Relaxed structures from a DFT study of gaseous GeMe(OMe)3; name: trimethoxy(methyl)germane

They can include metastable forms and fragments. An ion may have rearranged or come apart. Learned potentials proposed many of the starting structures.

The neutral form of GeMe(OMe)3 (4 C, 1 Ge, 12 H and 3 O atoms, singlet), relaxed in ωB97X-D3(BJ):
20
pbc="F F F"
Ge 0.422 -0.22 -0.518
C 1.379 -0.06 -2.173
H 0.806 -0.526 -2.986
H 1.553 0.999 -2.407
H 2.35 -0.566 -2.081
C -1.43 1.791 -0.733
O -1.242 0.4 -0.54
H -1.078 2.12 -1.728
H -0.904 2.389 0.032
H -2.508 2.008 -0.665
C -0.8 -2.343 0.788
O 0.253 -1.912 -0.062
H -0.844 -3.443 0.743
H -1.774 -1.935 0.475
H -0.62 -2.048 1.837
C 0.865 0.662 2.049
O 1.31 0.705 0.704
H 1.374 1.461 2.611
H 1.111 -0.305 2.523
H -0.225 0.822 2.131

The cation of GeMe(OMe)3 (4 C, 1 Ge, 12 H and 3 O atoms, charge +1, doublet), relaxed in ωB97X-D3(BJ):
20
pbc="F F F"
Ge 0.298 -0.185 -0.501
C 1.734 0.093 -1.718
H 1.449 -0.308 -2.702
H 1.952 1.166 -1.806
H 2.623 -0.444 -1.357
C -1.429 1.799 -1.397
O -1.234 0.604 -0.617
H -0.977 1.706 -2.397
H -1.006 2.674 -0.879
H -2.513 1.936 -1.508
C -1.159 -2.243 0.659
O 0.119 -1.745 0.208
H -1.873 -2.301 -0.175
H -1.581 -1.601 1.447
H -0.981 -3.249 1.06
C 0.944 0.359 2.374
O 0.936 0.867 1.099
H 1.761 0.836 2.949
H 0.922 -0.741 2.414
H 0.014 0.776 2.847

The anion of GeMe(OMe)3 (4 C, 1 Ge, 12 H and 3 O atoms, charge -1, doublet), relaxed in ωB97X-D3(BJ):
20
pbc="F F F"
Ge 0.522 -0.435 -0.092
C 1.343 -0.129 -1.861
H 0.585 -0.301 -2.642
H 1.738 0.895 -1.933
H 2.164 -0.846 -2.018
C -1.366 1.576 -0.58
O -1.196 0.246 -0.19
H -0.918 1.79 -1.574
H -0.917 2.298 0.13
H -2.45 1.798 -0.653
C -0.972 -2.822 0.316
O -0.044 -2.218 -0.529
H -1.083 -3.895 0.052
H -1.976 -2.353 0.249
H -0.67 -2.782 1.387
C 1.039 1.437 2.014
O 1.319 1.165 0.68
H 1.683 2.265 2.38
H 1.218 0.564 2.681
H -0.018 1.747 2.183
